Relaxed structures from a DFT study of gaseous RuCl2(CO)2; name: dicarbonyldichlororuthenium

They can include metastable forms and fragments. An ion may have rearranged or come apart. Learned potentials proposed many of the starting structures.

The neutral form of RuCl2(CO)2 (2 C, 2 Cl, 2 O and 1 Ru atoms, singlet), relaxed in ωB97X-D3(BJ):
7
pbc="F F F"
Ru 0.29 0.164 -0.759
Cl 2.55 0.034 -0.506
Cl -1.592 0.509 -1.993
C -0.129 1.128 0.717
O -0.394 1.725 1.645
C -0.206 -1.319 0.158
O -0.519 -2.243 0.737

The cation of RuCl2(CO)2 (2 C, 2 Cl, 2 O and 1 Ru atoms, charge +1, doublet), relaxed in ωB97X-D3(BJ):
7
pbc="F F F"
Ru 0.462 0.267 -0.754
Cl 2.51 0.186 0.055
Cl -1.253 0.541 -2.111
C -0.321 1.092 0.737
O -0.793 1.572 1.632
C -0.124 -1.35 -0.008
O -0.482 -2.308 0.449

The anion of RuCl2(CO)2 (2 C, 2 Cl, 2 O and 1 Ru atoms, charge -1, doublet), relaxed in ωB97X-D3(BJ):
7
pbc="F F F"
Ru 0.182 0.103 -0.439
Cl 1.986 -0.776 -1.758
Cl -0.364 1.702 -2.145
C -1.205 0.785 0.571
O -2.066 1.203 1.209
C 0.606 -1.128 0.87
O 0.861 -1.89 1.693
